Relaxed structures: amorphous Mg0.7Al0.3O0.84N0.21 on 4H-SiC

The learned potential PET-MAD made the insulator by melting and quenching. DFT then relaxed each cell, the stacks only partly.

A periodic stack with two interfaces, and hydrogen caps where the channel is cut (Al18C120H24Mg42N14O60Si120), relaxed in r2SCAN:
398
Lattice="9.2284 5.328 0 -9.2284 5.328 0 0 0 46.8818" pbc="T T T"
Si -6.162 5.305 0.007
Si 6.159 5.302 0.035
Si 1.528 8.008 0.047
Si -4.62 7.975 0.062
Si -1.545 8.012 0.144
Si -0.015 10.609 0.125
C -1.542 4.42 0.52
C 1.523 4.471 0.528
C 0.024 1.779 0.6
C 3.067 1.772 0.629
C -4.595 4.437 0.572
C 4.58 4.449 0.577
C 3.085 7.131 0.615
C 6.177 7.087 0.624
C -7.68 4.433 0.676
C 7.664 4.44 0.726
C -3.084 7.1 0.658
C 0.002 7.107 0.65
Si -3.07 1.777 2.508
Si 0.005 1.783 2.506
Si 3.073 1.773 2.517
Si -7.682 4.436 2.54
Si -4.605 4.438 2.48
Si -1.542 4.434 2.462
Si 1.532 4.448 2.474
Si 4.605 4.443 2.505
Si -3.081 7.096 2.528
Si 0.004 7.099 2.525
Si 3.079 7.109 2.506
Si 7.682 4.441 2.567
C -1.538 0.888 3.142
C 1.538 0.888 3.142
C -6.152 3.552 3.142
C -3.076 3.552 3.142
C 0 3.552 3.142
C 3.076 3.552 3.142
C 6.152 3.552 3.142
C -4.614 6.216 3.142
C -1.538 6.216 3.142
C 1.538 6.216 3.142
C 4.614 6.216 3.142
C 0 8.88 3.142
Si -1.538 0.888 5.036
Si 1.538 0.888 5.036
Si -6.152 3.552 5.036
Si -3.076 3.552 5.036
Si 0 3.552 5.036
Si 3.076 3.552 5.036
Si 6.152 3.552 5.036
Si -4.614 6.216 5.036
Si -1.538 6.216 5.036
Si 1.538 6.216 5.036
Si 4.614 6.216 5.036
Si 0 8.88 5.036
C -3.076 1.776 5.666
C 0 1.776 5.666
C 3.076 1.776 5.666
C -7.69 4.44 5.666
C -4.614 4.44 5.666
C -1.538 4.44 5.666
C 1.538 4.44 5.666
C 4.614 4.44 5.666
C 7.69 4.44 5.666
C -3.076 7.104 5.666
C 0 7.104 5.666
C 3.076 7.104 5.666
Si -3.076 1.776 7.554
Si 0 1.776 7.554
Si 3.076 1.776 7.554
Si -7.69 4.44 7.554
Si -4.614 4.44 7.554
Si -1.538 4.44 7.554
Si 1.538 4.44 7.554
Si 4.614 4.44 7.554
Si 7.69 4.44 7.554
Si -3.076 7.104 7.554
Si 0 7.104 7.554
Si 3.076 7.104 7.554
C 0 0 8.178
C -4.614 2.664 8.178
C -1.538 2.664 8.178
C 1.538 2.664 8.178
C 4.614 2.664 8.178
C -6.152 5.328 8.178
C -3.076 5.328 8.178
C 0 5.328 8.178
C 3.076 5.328 8.178
C 6.152 5.328 8.178
C -1.538 7.992 8.178
C 1.538 7.992 8.178
Si 0 0 10.071
Si -4.614 2.664 10.071
Si -1.538 2.664 10.071
Si 1.538 2.664 10.071
Si 4.614 2.664 10.071
Si -6.152 5.328 10.071
Si -3.076 5.328 10.071
Si 0 5.328 10.071
Si 3.076 5.328 10.071
Si 6.152 5.328 10.071
Si -1.538 7.992 10.071
Si 1.538 7.992 10.071
C -3.076 1.776 10.702
C 0 1.776 10.702
C 3.076 1.776 10.702
C -7.69 4.44 10.702
C -4.614 4.44 10.702
C -1.538 4.44 10.702
C 1.538 4.44 10.702
C 4.614 4.44 10.702
C 7.69 4.44 10.702
C -3.076 7.104 10.702
C 0 7.104 10.702
C 3.076 7.104 10.702
H -3.076 1.776 11.772
H 0 1.776 11.772
H 3.076 1.776 11.772
H -7.69 4.44 11.772
H -4.614 4.44 11.772
H -1.538 4.44 11.772
H 1.538 4.44 11.772
H 4.614 4.44 11.772
H 7.69 4.44 11.772
H -3.076 7.104 11.772
H 0 7.104 11.772
H 3.076 7.104 11.772
H -3.076 1.776 15.632
H 0 1.776 15.632
H 3.076 1.776 15.632
H -7.69 4.44 15.632
H -4.614 4.44 15.632
H -1.538 4.44 15.632
H 1.538 4.44 15.632
H 4.614 4.44 15.632
H 7.69 4.44 15.632
H -3.076 7.104 15.632
H 0 7.104 15.632
H 3.076 7.104 15.632
C -3.076 1.776 16.702
C 0 1.776 16.702
C 3.076 1.776 16.702
C -7.69 4.44 16.702
C -4.614 4.44 16.702
C -1.538 4.44 16.702
C 1.538 4.44 16.702
C 4.614 4.44 16.702
C 7.69 4.44 16.702
C -3.076 7.104 16.702
C 0 7.104 16.702
C 3.076 7.104 16.702
Si 0 0 17.333
Si -4.614 2.664 17.333
Si -1.538 2.664 17.333
Si 1.538 2.664 17.333
Si 4.614 2.664 17.333
Si -6.152 5.328 17.333
Si -3.076 5.328 17.333
Si 0 5.328 17.333
Si 3.076 5.328 17.333
Si 6.152 5.328 17.333
Si -1.538 7.992 17.333
Si 1.538 7.992 17.333
C 0 0 19.227
C -4.614 2.664 19.227
C -1.538 2.664 19.227
C 1.538 2.664 19.227
C 4.614 2.664 19.227
C -6.152 5.328 19.227
C -3.076 5.328 19.227
C 0 5.328 19.227
C 3.076 5.328 19.227
C 6.152 5.328 19.227
C -1.538 7.992 19.227
C 1.538 7.992 19.227
Si -3.076 1.776 19.85
Si 0 1.776 19.85
Si 3.076 1.776 19.85
Si -7.69 4.44 19.85
Si -4.614 4.44 19.85
Si -1.538 4.44 19.85
Si 1.538 4.44 19.85
Si 4.614 4.44 19.85
Si 7.69 4.44 19.85
Si -3.076 7.104 19.85
Si 0 7.104 19.85
Si 3.076 7.104 19.85
C -3.076 1.776 21.738
C 0 1.776 21.738
C 3.076 1.776 21.738
C -7.69 4.44 21.738
C -4.614 4.44 21.738
C -1.538 4.44 21.738
C 1.538 4.44 21.738
C 4.614 4.44 21.738
C 7.69 4.44 21.738
C -3.076 7.104 21.738
C 0 7.104 21.738
C 3.076 7.104 21.738
Si -1.538 0.888 22.369
Si 1.538 0.888 22.369
Si -6.152 3.552 22.369
Si -3.076 3.552 22.369
Si 0 3.552 22.369
Si 3.076 3.552 22.369
Si 6.152 3.552 22.369
Si -4.614 6.216 22.369
Si -1.538 6.216 22.369
Si 1.538 6.216 22.369
Si 4.614 6.216 22.369
Si 0 8.88 22.369
C -1.538 0.888 24.262
C 1.538 0.888 24.262
C -6.152 3.552 24.262
C -3.076 3.552 24.262
C 0 3.552 24.262
C 3.076 3.552 24.262
C 6.152 3.552 24.262
C -4.614 6.216 24.262
C -1.538 6.216 24.262
C 1.538 6.216 24.262
C 4.614 6.216 24.262
C 0 8.88 24.262
Si -3.072 1.782 24.88
Si 0 1.772 24.88
Si -4.619 4.437 24.898
Si -1.533 4.441 24.901
Si 1.547 4.449 24.904
Si 4.606 4.44 24.886
Si -6.149 7.096 24.882
Si -3.072 7.097 24.877
Si -0.003 7.102 24.913
Si 3.072 7.105 24.903
Si -1.537 9.761 24.896
Si 1.534 9.765 24.911
C -3.062 1.789 26.768
C 0.004 1.767 26.765
C -4.626 4.43 26.79
C -1.518 4.44 26.794
C 4.6 4.436 26.767
C 1.568 4.457 26.801
C -6.14 7.084 26.779
C -3.07 7.074 26.75
C -0.011 7.098 26.822
C 3.069 7.119 26.789
C -1.553 9.75 26.803
C 1.514 9.762 26.809
Si 1.554 2.668 27.311
Si 6.128 5.334 27.33
Si -4.586 7.974 27.327
Si -1.516 2.675 27.387
Si -6.173 5.301 27.448
Si -3.078 5.291 27.427
Si -1.566 7.963 27.419
Si 4.613 7.986 27.381
Si 0.034 5.324 27.469
Si 9.201 5.318 27.457
Si 3.096 5.379 27.511
Si 1.524 7.984 27.459
O 1.559 2.614 28.98
O 6.042 5.418 28.972
O -4.531 7.912 29.005
O 4.687 7.917 29.042
O -1.303 2.722 29.061
O -6.219 5.184 29.09
N -3.101 5.292 29.134
O 0.104 5.308 29.101
O -1.814 7.979 29.095
O 1.464 7.982 29.093
N -0.116 0.08 29.192
N 3.205 5.461 29.239
Al 0.119 1.819 29.651
Mg 3.148 3.532 29.694
Al -3.194 6.966 29.762
Mg 7.399 4.49 29.933
Al 4.768 6.312 29.864
Mg -4.716 4.318 29.997
Mg -1.446 4.522 29.978
Mg 1.43 9.687 29.984
Mg 1.447 6.403 30.318
O 0.414 2.113 31.365
O 5.622 6.539 31.416
O -3.681 6.693 31.466
O 3.33 3.328 31.591
O -2.612 9.135 31.635
O -0.232 6.46 31.714
O -5.189 3.944 31.874
O -1.825 4.118 31.882
O 0.791 9.5 31.875
O 2.56 6.84 32.013
Al 5.039 2.934 32.065
Al 1.725 2.986 32.219
Mg -0.764 8.246 32.211
Mg -2.06 2.171 32.367
Mg 4.433 7.446 32.625
Mg 0.524 0.594 32.715
Mg -3.714 4.962 32.716
Al -0.683 5.15 32.765
Mg 2.331 8.722 32.846
O 0.914 4.288 33.134
O 1.978 1.781 33.448
Mg 6.497 4.737 33.55
Mg 2.148 5.878 33.633
O 5.132 3.19 33.768
N -1.125 0.785 33.875
O -3.224 2.727 33.868
O -1.255 8.647 34.093
O -1.462 5.666 34.249
O 3.349 7.549 34.424
N -4.598 5.563 34.515
Mg -2.678 7.221 34.507
Al -6.323 6.107 34.634
O -7.771 4.844 34.764
Al -0.397 9.998 34.873
Mg 1.394 3.079 34.976
Mg -4.384 3.634 35.113
Mg -1.808 2.263 35.175
O 2.552 4.827 35.347
Mg 4.158 3.397 35.485
O 5.533 5.045 35.601
Mg 3.979 6.249 35.729
N 2.727 1.86 36.104
Mg -1.318 5.02 36.1
O -0.169 3.332 36.154
O -3.084 7.742 36.429
Al 6.655 4.161 36.647
Mg -4.213 5.952 36.577
N -0.751 9.868 36.705
N -3.065 4.091 36.752
Mg -7.933 5.431 36.819
Mg 1.4 4.761 37.152
O -0.023 6.179 37.26
O 4.351 7.141 37.448
Mg -0.152 8.114 37.678
Mg -0.382 2.633 38.022
Mg 2.959 2.228 38.131
Al -3.474 2.915 38.084
O 3.065 4.266 38.113
O 6.066 4.321 38.314
O -4.69 6.434 38.4
O 1.5 9.039 38.378
O 1.308 1.171 38.508
O -2.119 1.844 38.509
Mg 4.53 5.473 38.539
Mg 3.095 7.922 38.729
Mg -3.277 7.709 38.801
Mg -0.519 5.702 39.135
Mg 7.479 5.359 39.213
N 0.567 4.052 39.285
O -1.343 7.436 39.543
O -4.451 3.442 39.557
Al -7.886 5.033 39.594
Al 2.418 4.458 39.866
Mg -4.764 5.383 39.998
O -0.126 0.392 40.343
Mg 0.928 2.261 40.344
N 3.502 6.051 40.273
N 2.794 2.846 40.672
O -6.55 4.711 40.686
O -3.677 7.119 40.828
O 6.797 4.343 40.925
Al -2.078 7.91 41.216
Mg 3.746 7.893 41.233
Mg 5.129 5.231 41.672
Al -5.106 7.706 41.78
Mg 8.075 5.409 42.011
Mg -6.809 4.868 42.703
O 6.412 6.373 42.771
O 4.542 3.76 42.866
O -5.38 6.326 42.885
N -1.507 7.714 42.938
O 2.903 8.196 42.91
O -8.708 5.352 43.009
Mg -3.067 8.854 44.176
Mg 0.026 8.926 44.207
Mg 3.112 3.743 44.324
Al -1.554 6.484 44.391
Mg 0.279 1.398 44.466
Al -4.734 6.158 44.514
Al 6.198 6.888 44.454
Al 3.067 7.407 44.477
N -3.082 5.614 45.024
O -0.211 5.589 45.144
O 2.987 5.558 45.12
N 4.73 7.764 45.116
O -1.516 2.301 45.153
O 1.604 2.689 45.162
O -6.117 5.358 45.246
O -4.674 7.918 45.242
O 6.179 5.242 45.252
O 1.575 8.026 45.262
O -1.549 8.059 45.384
O -0.069 10.458 45.421
Si -3.071 5.347 46.743
Si -4.565 2.649 46.809
Si -1.523 2.616 46.819
Si 1.557 2.679 46.834
Si -0.039 5.37 46.761
Si 3.05 5.4 46.817

A periodic stack with two interfaces, and hydrogen caps where the channel is cut (Al18C120H24Mg42N14O60Si120), relaxed in r2SCAN:
398
Lattice="9.2284 5.328 0 -9.2284 5.328 0 0 0 45.6196" pbc="T T T"
Si 1.494 2.641 0.01
Si -0.018 5.329 0.006
Si -4.631 7.95 0.006
Si -1.543 8 0.017
Si -6.161 5.306 0.066
Si 3.048 5.297 0.089
Si 1.501 8.006 0.12
C -0.033 1.77 0.617
C -4.62 4.41 0.597
C -1.549 4.426 0.594
C 1.516 4.422 0.641
C 4.603 4.411 0.595
C 7.67 4.454 0.605
C -6.169 7.093 0.626
C -3.088 7.098 0.604
C 3.048 7.091 0.641
C 6.112 7.094 0.578
C -0.019 7.107 0.659
C 1.52 9.774 0.653
Si -0.01 1.777 2.497
Si -7.694 4.444 2.535
Si -4.606 4.429 2.497
Si -1.542 4.434 2.481
Si 1.529 4.433 2.524
Si 4.618 4.429 2.511
Si 7.686 4.448 2.5
Si -6.152 7.103 2.521
Si -3.078 7.101 2.5
Si -0.007 7.102 2.533
Si 3.076 7.102 2.534
Si 6.149 7.105 2.483
C -1.538 0.888 3.142
C 1.538 0.888 3.142
C -6.152 3.552 3.142
C -3.076 3.552 3.142
C 0 3.552 3.142
C 3.076 3.552 3.142
C 6.152 3.552 3.142
C -4.614 6.216 3.142
C -1.538 6.216 3.142
C 1.538 6.216 3.142
C 4.614 6.216 3.142
C 0 8.88 3.142
Si -1.538 0.888 5.036
Si 1.538 0.888 5.036
Si -6.152 3.552 5.036
Si -3.076 3.552 5.036
Si 0 3.552 5.036
Si 3.076 3.552 5.036
Si 6.152 3.552 5.036
Si -4.614 6.216 5.036
Si -1.538 6.216 5.036
Si 1.538 6.216 5.036
Si 4.614 6.216 5.036
Si 0 8.88 5.036
C -3.076 1.776 5.666
C 0 1.776 5.666
C 3.076 1.776 5.666
C -7.69 4.44 5.666
C -4.614 4.44 5.666
C -1.538 4.44 5.666
C 1.538 4.44 5.666
C 4.614 4.44 5.666
C 7.69 4.44 5.666
C -3.076 7.104 5.666
C 0 7.104 5.666
C 3.076 7.104 5.666
Si -3.076 1.776 7.554
Si 0 1.776 7.554
Si 3.076 1.776 7.554
Si -7.69 4.44 7.554
Si -4.614 4.44 7.554
Si -1.538 4.44 7.554
Si 1.538 4.44 7.554
Si 4.614 4.44 7.554
Si 7.69 4.44 7.554
Si -3.076 7.104 7.554
Si 0 7.104 7.554
Si 3.076 7.104 7.554
C 0 0 8.178
C -4.614 2.664 8.178
C -1.538 2.664 8.178
C 1.538 2.664 8.178
C 4.614 2.664 8.178
C -6.152 5.328 8.178
C -3.076 5.328 8.178
C 0 5.328 8.178
C 3.076 5.328 8.178
C 6.152 5.328 8.178
C -1.538 7.992 8.178
C 1.538 7.992 8.178
Si 0 0 10.071
Si -4.614 2.664 10.071
Si -1.538 2.664 10.071
Si 1.538 2.664 10.071
Si 4.614 2.664 10.071
Si -6.152 5.328 10.071
Si -3.076 5.328 10.071
Si 0 5.328 10.071
Si 3.076 5.328 10.071
Si 6.152 5.328 10.071
Si -1.538 7.992 10.071
Si 1.538 7.992 10.071
C -3.076 1.776 10.702
C 0 1.776 10.702
C 3.076 1.776 10.702
C -7.69 4.44 10.702
C -4.614 4.44 10.702
C -1.538 4.44 10.702
C 1.538 4.44 10.702
C 4.614 4.44 10.702
C 7.69 4.44 10.702
C -3.076 7.104 10.702
C 0 7.104 10.702
C 3.076 7.104 10.702
H -3.076 1.776 11.772
H 0 1.776 11.772
H 3.076 1.776 11.772
H -7.69 4.44 11.772
H -4.614 4.44 11.772
H -1.538 4.44 11.772
H 1.538 4.44 11.772
H 4.614 4.44 11.772
H 7.69 4.44 11.772
H -3.076 7.104 11.772
H 0 7.104 11.772
H 3.076 7.104 11.772
H -3.076 1.776 15.632
H 0 1.776 15.632
H 3.076 1.776 15.632
H -7.69 4.44 15.632
H -4.614 4.44 15.632
H -1.538 4.44 15.632
H 1.538 4.44 15.632
H 4.614 4.44 15.632
H 7.69 4.44 15.632
H -3.076 7.104 15.632
H 0 7.104 15.632
H 3.076 7.104 15.632
C -3.076 1.776 16.702
C 0 1.776 16.702
C 3.076 1.776 16.702
C -7.69 4.44 16.702
C -4.614 4.44 16.702
C -1.538 4.44 16.702
C 1.538 4.44 16.702
C 4.614 4.44 16.702
C 7.69 4.44 16.702
C -3.076 7.104 16.702
C 0 7.104 16.702
C 3.076 7.104 16.702
Si 0 0 17.333
Si -4.614 2.664 17.333
Si -1.538 2.664 17.333
Si 1.538 2.664 17.333
Si 4.614 2.664 17.333
Si -6.152 5.328 17.333
Si -3.076 5.328 17.333
Si 0 5.328 17.333
Si 3.076 5.328 17.333
Si 6.152 5.328 17.333
Si -1.538 7.992 17.333
Si 1.538 7.992 17.333
C 0 0 19.227
C -4.614 2.664 19.227
C -1.538 2.664 19.227
C 1.538 2.664 19.227
C 4.614 2.664 19.227
C -6.152 5.328 19.227
C -3.076 5.328 19.227
C 0 5.328 19.227
C 3.076 5.328 19.227
C 6.152 5.328 19.227
C -1.538 7.992 19.227
C 1.538 7.992 19.227
Si -3.076 1.776 19.85
Si 0 1.776 19.85
Si 3.076 1.776 19.85
Si -7.69 4.44 19.85
Si -4.614 4.44 19.85
Si -1.538 4.44 19.85
Si 1.538 4.44 19.85
Si 4.614 4.44 19.85
Si 7.69 4.44 19.85
Si -3.076 7.104 19.85
Si 0 7.104 19.85
Si 3.076 7.104 19.85
C -3.076 1.776 21.738
C 0 1.776 21.738
C 3.076 1.776 21.738
C -7.69 4.44 21.738
C -4.614 4.44 21.738
C -1.538 4.44 21.738
C 1.538 4.44 21.738
C 4.614 4.44 21.738
C 7.69 4.44 21.738
C -3.076 7.104 21.738
C 0 7.104 21.738
C 3.076 7.104 21.738
Si -1.538 0.888 22.369
Si 1.538 0.888 22.369
Si -6.152 3.552 22.369
Si -3.076 3.552 22.369
Si 0 3.552 22.369
Si 3.076 3.552 22.369
Si 6.152 3.552 22.369
Si -4.614 6.216 22.369
Si -1.538 6.216 22.369
Si 1.538 6.216 22.369
Si 4.614 6.216 22.369
Si 0 8.88 22.369
C -1.538 0.888 24.262
C 1.538 0.888 24.262
C -6.152 3.552 24.262
C -3.076 3.552 24.262
C 0 3.552 24.262
C 3.076 3.552 24.262
C 6.152 3.552 24.262
C -4.614 6.216 24.262
C -1.538 6.216 24.262
C 1.538 6.216 24.262
C 4.614 6.216 24.262
C 0 8.88 24.262
Si 0.008 1.776 24.902
Si -7.691 4.444 24.903
Si -4.617 4.438 24.887
Si -1.544 4.434 24.858
Si 1.548 4.438 24.887
Si 4.627 4.448 24.902
Si -6.147 7.099 24.886
Si -3.067 7.102 24.865
Si 0.005 7.109 24.888
Si 3.073 7.106 24.911
Si 6.15 7.102 24.911
Si -1.532 9.77 24.932
C -1.551 4.429 26.719
C -3.043 7.1 26.738
C -3.075 1.788 26.835
C 0.029 1.795 26.8
C -4.608 4.449 26.782
C 1.571 4.439 26.776
C -7.676 4.468 26.768
C 4.656 4.464 26.807
C -6.107 7.105 26.786
C 0.012 7.104 26.766
C 3.068 7.12 26.814
C -1.513 9.781 26.867
Si -3.062 5.327 27.343
Si -0.009 5.306 27.304
Si -4.551 8.002 27.33
Si -4.637 2.687 27.41
Si -1.514 2.683 27.378
Si 1.595 2.662 27.383
Si -6.145 5.328 27.42
Si 3.102 5.343 27.429
Si -1.507 7.979 27.401
Si -9.17 5.352 27.516
Si 6.188 5.353 27.521
Si 1.512 8.039 27.467
O -0.132 5.173 28.899
O -3.068 5.382 29.02
O -4.369 7.979 28.987
O 1.756 2.645 29.064
O -1.51 2.721 29.053
O -4.736 2.808 29.099
O -6.172 5.279 29.08
O 3.213 5.276 29.059
O -1.58 7.796 29.062
N 0.098 0.183 29.217
O 6.247 5.515 29.208
N 1.402 8.161 29.151
Al -3.037 7.01 29.757
Mg 3.4 3.528 29.975
Mg 0.293 3.648 29.988
Mg 0.311 6.66 29.963
Al 2.828 8.952 29.988
Al -1.35 1.121 30.092
Mg -3.17 3.646 30.08
Al 1.683 1.076 30.328
Mg 4.342 6.395 30.285
Al 0.224 9.386 30.525
Mg 6.201 4.166 30.933
O 0.179 1.98 31.128
O -7.386 4.741 31.191
O 0.999 5.138 31.233
O -2.551 2.044 31.32
O 3.14 1.978 31.306
O 7.964 4.951 31.326
O 3.214 7.748 31.348
N -3.151 7.446 31.51
O 0.105 7.855 31.517
O 4.429 4.826 31.61
O -4.022 4.596 31.699
Al -4.531 6.361 32.156
Mg 1.685 6.786 32.205
Mg -1.007 1.193 32.623
Mg 3.202 3.51 32.681
Mg -5.548 3.774 32.71
Mg 0.022 4.463 32.704
Mg -1.459 7.54 32.687
Mg -2.956 3.155 32.875
Mg 4.98 5.745 33.529
O -0.936 5.891 33.616
O 1.496 3.722 33.67
O -0.995 3.02 33.779
N -5.134 6.096 33.891
O 0.333 0.643 34.091
N -4.457 2.6 34.142
O 6.869 5.844 34.233
O 1.889 6.5 34.174
O -0.94 8.549 34.324
O 3.845 4.313 34.388
Al 0.657 2.405 34.54
Al 8.241 4.878 34.764
Mg -6.957 5.699 34.796
Mg -1.262 4.644 35.002
Al 2.163 4.84 35.041
Mg 0.119 7.024 34.964
Mg -4.301 4.686 35.231
Mg 3.957 2.478 35.349
Mg 3.157 7.522 35.328
Mg -3.013 2.102 35.658
N 1.902 2.182 35.85
N -6.598 4.049 36.01
O 0.453 4.949 36.012
N -2.566 4.034 36.279
O 3.024 5.761 36.51
O -0.673 10.133 36.551
O 5.044 3.469 36.849
O 0.354 7.716 36.929
O -4.677 6.045 36.957
Al 1.034 9.383 37.02
Al 4.562 5.181 37.309
Mg -0.76 3.603 37.453
N 5.938 6.39 37.482
Mg -1.469 8.334 37.526
Al -5.866 4.789 37.563
Mg 1.265 5.947 37.583
Mg 1.439 1.764 37.784
Al 7.623 5.767 37.87
Mg -3.091 5.058 37.963
Al -4.22 7.452 37.979
O -0.528 1.769 38.201
N -7.477 5.078 38.436
O 1.206 3.628 38.731
O -4.782 4.121 38.821
N -2.598 7.045 38.794
O 4.024 4.916 38.99
O 3.617 2.194 39.065
O -1.84 4.036 39.083
Mg -3.441 2.65 39.168
N 7.691 4.458 39.185
Al 2.803 3.737 39.373
O 0.815 6.205 39.418
Mg -8.936 5.29 40.018
Mg -1.125 5.734 39.965
Mg -0.411 2.94 40.078
Mg 5.7 5.26 40.072
Al -2.036 8.305 40.133
Mg -6.08 4.906 40.214
Mg 1.082 7.766 40.5
O 5.798 6.986 40.885
Mg -4.905 7.694 40.884
O 0.2 1.483 41.144
Mg 1.313 5.107 41.057
O 5.847 3.523 41.189
O 2.804 3.743 41.175
O -0.847 7.511 41.156
O 1.595 9.494 41.156
O -0.474 4.503 41.377
O -5.113 5.969 41.56
O 1.923 6.708 41.92
Mg 6.059 7.054 42.856
Mg 0.01 1.766 43.014
Mg -7.637 4.526 43.047
Mg -0.111 7.106 42.995
Mg 2.895 3.605 43.126
Mg -1.464 4.441 43.071
Mg -2.955 8.866 43.103
Al -4.662 5.946 43.224
Al 2.838 6.955 43.353
N -1.62 2.592 43.805
N -3.115 5.36 43.823
O 6.053 5.28 43.91
O 4.36 7.738 43.886
O -4.69 7.863 43.863
O 1.52 2.643 43.992
O -9.1 5.343 43.969
O -6.124 5.311 44.021
O 3.018 5.335 44.033
O -0.007 5.449 44.003
O 1.554 8.029 44.046
O -1.48 8.051 44.004
Si -1.575 2.646 45.485
Si -3.066 5.312 45.511
Si -0.016 0.008 45.598
Si 6.131 5.33 45.557
Si 4.577 7.962 45.575
